Relaxed point defects in RbBiSe2 (R-3m)

Each is one defect in a periodic cell, named by the atoms that it adds and removes. Nearby atoms may have rearranged, and its site needn't be the most stable one. Unless it was free, the lattice is the bulk crystal's, which may come from another functional.

One Se vacancy (Bi16Rb16Se31), relaxed in r2SCAN+rVV10:
63
Lattice="8.5662 -4.9457 -7.9609 0 9.8914 -7.9609 17.1325 9.8914 -7.9609" pbc="T T T"
Se 21.447 12.382 -21.49
Bi 17.132 9.891 -19.901
Bi 21.429 9.918 -19.89
Bi 19.303 13.599 -19.89
Se 19.276 11.129 -18.257
Se 23.586 11.157 -18.264
Se 21.455 14.848 -18.264
Rb 17.132 4.95 -15.923
Rb 14.988 8.653 -15.917
Rb 19.277 8.653 -15.917
Rb 12.853 12.362 -15.923
Rb 17.132 12.368 -15.917
Rb 21.412 12.362 -15.923
Se 8.566 2.514 -13.6
Se 17.132 2.472 -13.571
Se 6.46 6.162 -13.6
Se 10.672 6.162 -13.6
Se 14.988 6.172 -13.574
Se 19.277 6.172 -13.574
Se 12.839 9.894 -13.574
Se 17.132 9.891 -13.581
Se 10.707 13.601 -13.571
Se 14.983 13.608 -13.574
Se 12.818 2.491 -13.529
Se 8.566 9.855 -13.529
Bi 17.132 7.392 -11.961
Bi 14.968 11.141 -11.961
Bi 8.566 -0.011 -11.9
Bi 12.836 0.026 -11.929
Bi 14.962 3.707 -11.929
Bi 6.591 3.805 -11.94
Bi 10.542 3.805 -11.94
Bi 8.566 7.227 -11.94
Bi 4.273 7.424 -11.9
Bi 12.859 7.424 -11.9
Bi 6.441 11.103 -11.929
Bi 10.691 11.103 -11.929
Se 14.989 1.238 -10.296
Se 10.679 1.266 -10.304
Se 12.81 4.956 -10.304
Se 17.132 4.954 -10.3
Se 6.435 8.615 -10.304
Se 10.697 8.615 -10.304
Se 14.973 8.645 -10.315
Se 19.292 8.645 -10.315
Se 8.566 12.362 -10.296
Se 12.857 12.36 -10.3
Se 17.132 12.385 -10.315
Rb 6.427 -1.226 -7.962
Rb 10.705 -1.226 -7.962
Rb 2.152 6.179 -7.962
Rb 14.98 6.179 -7.962
Rb 4.291 9.884 -7.962
Rb 12.841 9.884 -7.962
Rb 17.132 9.891 -8.022
Rb 8.566 2.45 -7.922
Rb 6.405 6.194 -7.922
Rb 10.728 6.194 -7.922
Se 4.293 0.003 -5.613
Se 2.149 3.717 -5.613
Se 6.426 3.71 -5.61
Bi 2.165 1.25 -4
Se 4.276 2.469 -2.339
